Relaxed structures: Ba3Ga2

Films of Ba3Ga2 with (110) faces were cut to different thicknesses. Each has the bulk's composition, and bare surfaces. The in-plane lattice was held at the bulk's, and all atoms relaxed.

Ba3Ga2 (C2/c), relaxed in PBEsol:
{"group": "C2/c", "cell": {"a": 8.843, "b": 9.007, "c": 9.19, "beta": 108.42}, "sites": [["Ba", "4e", 0, 0.1622, 0.25], ["Ba", "8f", 0.2036, 0.4625, 0.9631], ["Ga", "8f", 0.0927, 0.2094, 0.6689]]}

The (110) surface of Ba3Ga2 (C2/c), 6.1 Å film, relaxed in r2SCAN:
10
Lattice="9.4263 -0.0003 0 -1.4337 6.2699 0 0 0 17.1002" pbc="T T F"
Ba 0.432 1.155 6.243
Ba 5.767 2.947 6.595
Ba 2.131 5.125 7.275
Ga 5.635 6.263 7.738
Ga 2.96 2.049 8.523
Ga 7.899 5.11 8.577
Ga 5.224 0.895 9.362
Ba 8.729 2.034 9.825
Ba 5.092 4.212 10.505
Ba 1.001 6.004 10.858

The (110) surface of Ba3Ga2 (C2/c), 6.1 Å film, relaxed in PBEsol:
10
Lattice="9.1896 0.0003 0 -1.3973 6.1544 0 0 0 17.1002" pbc="T T F"
Ba 0.394 1.322 6.332
Ba 5.573 2.887 6.643
Ba 2.062 5.111 7.262
Ga 5.486 6.12 7.712
Ga 7.777 4.955 8.466
Ga 2.81 2.073 8.634
Ga 5.101 0.908 9.388
Ba 8.525 1.917 9.838
Ba 5.014 4.14 10.457
Ba 1.004 5.705 10.768

The (110) surface of Ba3Ga2 (C2/c), 12.3 Å film, relaxed in r2SCAN:
20
Lattice="9.4263 -0.0003 0 -1.4337 6.2699 0 0 0 23.2395" pbc="T T F"
Ba 0.607 1.612 6.288
Ba 5.629 2.379 6.698
Ga 6.056 5.77 7.062
Ba 2.342 5.268 7.594
Ga 8.139 4.586 7.733
Ga 2.731 2.119 9.001
Ba 8.44 1.538 9.666
Ba 5.177 4.57 10.111
Ga 4.752 1.141 10.244
Ba 0.407 5.245 10.669
Ba 2.46 2.359 12.57
Ga 8.975 0.192 12.995
Ba 7.116 3.034 13.128
Ba 3.853 6.065 13.574
Ga 0.135 5.485 14.238
Ga 4.154 3.017 15.506
Ba 0.525 2.336 15.646
Ga 6.237 1.833 16.178
Ba 6.664 5.225 16.541
Ba 2.26 5.992 16.951

The (110) surface of Ba3Ga2 (C2/c), 12.3 Å film, relaxed in PBEsol:
20
Lattice="9.1896 0.0003 0 -1.3973 6.1544 0 0 0 23.2395" pbc="T T F"
Ba 0.584 1.642 6.362
Ba 5.463 2.388 6.79
Ga 5.857 5.721 7.157
Ba 2.284 5.205 7.649
Ga 7.98 4.526 7.778
Ga 2.625 2.116 9.047
Ba 8.239 1.543 9.698
Ba 5.071 4.524 10.174
Ga 4.668 1.145 10.261
Ba 0.416 5.15 10.679
Ba 2.38 2.313 12.56
Ga 8.714 0.165 12.979
Ba 6.914 2.94 13.065
Ba 3.746 5.921 13.541
Ga 0.171 5.348 14.192
Ga 4.005 2.938 15.461
Ba 0.511 2.259 15.591
Ga 6.128 1.743 16.083
Ba 6.522 5.077 16.449
Ba 2.211 5.822 16.877

The (110) surface of Ba3Ga2 (C2/c), 18.4 Å film, relaxed in r2SCAN:
30
Lattice="9.4263 -0.0003 0 -1.4337 6.2699 0 0 0 29.3787" pbc="T T F"
Ba 0.709 1.699 6.272
Ba 5.707 2.45 6.672
Ga 6.156 5.826 7.074
Ba 2.505 5.339 7.545
Ga 8.256 4.635 7.573
Ga 2.838 2.194 8.957
Ba 8.436 1.631 9.606
Ba 5.256 4.637 10.248
Ga 4.806 1.183 10.269
Ba 0.471 5.277 10.49
Ba 2.399 2.354 12.497
Ga 7.519 6.228 12.807
Ba 7.108 2.815 13.223
Ba 3.694 6.079 13.712
Ga 0.121 5.223 13.961
Ga 4.179 2.826 15.418
Ba 0.606 1.97 15.667
Ba 6.619 5.234 16.156
Ga 6.207 1.82 16.572
Ba 1.902 5.694 16.882
Ba 3.83 2.772 18.888
Ga 0.928 0.595 19.11
Ba 8.471 3.411 19.131
Ba 6.724 0.147 19.773
Ga 1.462 5.854 20.421
Ba 1.796 2.71 21.834
Ga 5.471 3.414 21.805
Ga 7.57 2.222 22.305
Ba 8.019 5.598 22.707
Ba 5.025 0.08 23.106

The (110) surface of Ba3Ga2 (C2/c), 18.4 Å film, relaxed in PBEsol:
30
Lattice="9.1896 0.0003 0 -1.3973 6.1544 0 0 0 29.3787" pbc="T T F"
Ba 0.691 1.704 6.396
Ba 5.55 2.443 6.822
Ga 5.963 5.761 7.232
Ga 8.105 4.569 7.674
Ba 2.436 5.263 7.66
Ga 2.73 2.176 9.051
Ba 8.247 1.635 9.707
Ba 5.145 4.569 10.346
Ga 4.715 1.172 10.356
Ba 0.468 5.191 10.566
Ba 2.311 2.33 12.538
Ga 7.295 6.129 12.853
Ba 6.907 2.77 13.237
Ba 3.615 5.964 13.708
Ga 0.145 5.118 13.988
Ga 4.048 2.783 15.391
Ba 0.578 1.936 15.67
Ba 6.475 5.131 16.141
Ga 6.087 1.771 16.526
Ba 1.882 5.57 16.84
Ba 3.724 2.71 18.813
Ga 0.875 0.574 19.022
Ba 8.238 3.332 19.033
Ba 6.533 0.111 19.672
Ga 1.463 5.724 20.328
Ba 1.757 2.638 21.719
Ga 5.277 3.332 21.705
Ga 7.419 2.14 22.147
Ba 7.832 5.458 22.557
Ba 4.899 0.042 22.983
